Relaxed structures: I4/mcm KN3(001) on Fm-3m PbS(100)

1 cell of KN3(001) on 2 of PbS(100), with [100] along [001]; the film is strained by −1.9% and −1.9% in the plane and +1.9% along its normal. The learned potential PET-MAD placed the film on the substrate, for up to three pairs of terminations. DFT then relaxed up to 6 Å on each side of the interface, with the rest of the substrate held and the rest of the film rigid, and the same atoms of each slab alone.

The strained slab of I4/mcm KN3(001) alone (12 K and 36 N atoms), relaxed in r2SCAN+rVV10:
48
Lattice="4.2033 4.2033 0 -4.2033 4.2033 0 0 0 34.56" pbc="T T F"
N 0.905 4.18 6.974
N 2.082 4.184 6.977
N 3.259 4.188 6.988
K -0.007 2.081 8.42
K -0.008 6.286 8.412
N 2.107 3.007 10.184
N -3.282 4.168 10.236
N -2.106 4.183 10.244
N -0.93 4.198 10.242
N 2.096 4.182 10.182
N 2.085 5.358 10.182
K -0.003 2.08 11.946
K -0.003 6.282 12.001
N -1.966 3.007 13.755
N 0.93 4.04 13.759
N -2.108 4.178 13.761
N 2.102 4.177 13.754
N 3.271 4.322 13.753
N -2.249 5.349 13.758
K -0.003 6.282 15.469
K -0.007 2.077 15.562
N 2.237 3.007 17.274
N -3.273 4.04 17.278
N -2.102 4.177 17.273
N 2.095 4.178 17.28
N -0.932 4.322 17.272
N 1.955 5.349 17.277
K -0.003 2.078 18.988
K -0.007 6.28 19.081
N -1.966 3.007 20.793
N 0.93 4.04 20.796
N -2.108 4.178 20.799
N 2.102 4.177 20.792
N 3.271 4.322 20.791
N -2.249 5.349 20.795
K -0.001 6.283 22.543
K -0.007 2.08 22.601
N 2.113 3.005 24.312
N 2.098 4.179 24.309
N 2.083 5.353 24.321
N -3.277 4.169 24.396
N -2.103 4.181 24.401
N -0.93 4.193 24.399
K -0.002 2.081 26.123
K -0.005 6.284 26.149
N -2.091 3.038 27.588
N -2.104 4.214 27.614
N -2.12 5.39 27.635
